Relaxed structures: CdAs4

In CdAs4, a fraction x of the Cd atoms was replaced by Zn. Every composition used one cell of 10 atoms with 2 of these sites, and the atoms and the lattice relaxed.

CdAs4 (P21/c), relaxed in PBEsol (VASP):
{"group": "P2_1/c", "cell": {"a": 5.436, "b": 5.496, "c": 8.07, "beta": 97.03}, "sites": [["As", "4e", 0.2345, 0.2123, 0.7547], ["As", "4e", 0.3849, 0.6245, 0.0941], ["Cd", "2a", 0, 0, 0]]}

CdAs4 (P21/c), relaxed in BEEF-vdW (VASP):
{"group": "P2_1/c", "cell": {"a": 5.598, "b": 5.658, "c": 8.281, "beta": 96.57}, "sites": [["As", "4e", 0.2397, 0.2124, 0.7548], ["As", "4e", 0.3894, 0.6199, 0.0965], ["Cd", "2a", 0, 0, 0]]}

ZnCdAs8 (P-1), relaxed in BEEF-vdW (VASP):
{"group": "P-1", "cell": {"a": 5.489, "b": 5.594, "c": 8.135, "alpha": 89.89, "beta": 81.38, "gamma": 88.85}, "sites": [["As", "2i", 0.2217, 0.7194, 0.7576], ["As", "2i", 0.2335, 0.8012, 0.2418], ["As", "2i", 0.3821, 0.3764, 0.911], ["As", "2i", 0.3945, 0.1251, 0.4014], ["Cd", "1g", 0, 0.5, 0.5], ["Zn", "1a", 0, 0, 0]]}

ZnAs4 (P21/c), unstable to distortion according to a learned potential, relaxed in PBEsol (VASP):
{"group": "P2_1/c", "cell": {"a": 5.241, "b": 5.346, "c": 7.695, "beta": 97.9}, "sites": [["As", "4e", 0.2146, 0.2044, 0.7532], ["As", "4e", 0.3803, 0.6404, 0.0888], ["Zn", "2a", 0, 0, 0]]}

ZnAs4 (P21/c), unstable to distortion according to a learned potential, relaxed in BEEF-vdW (VASP) (doubtful: this method may have relaxed the cell to another structure than the given one):
{"group": "P2_1/c", "cell": {"a": 5.463, "b": 5.465, "c": 7.972, "beta": 91.85}, "sites": [["As", "4e", 0.2272, 0.2069, 0.7656], ["As", "4e", 0.3875, 0.6381, 0.0962], ["Zn", "2a", 0, 0, 0]]}
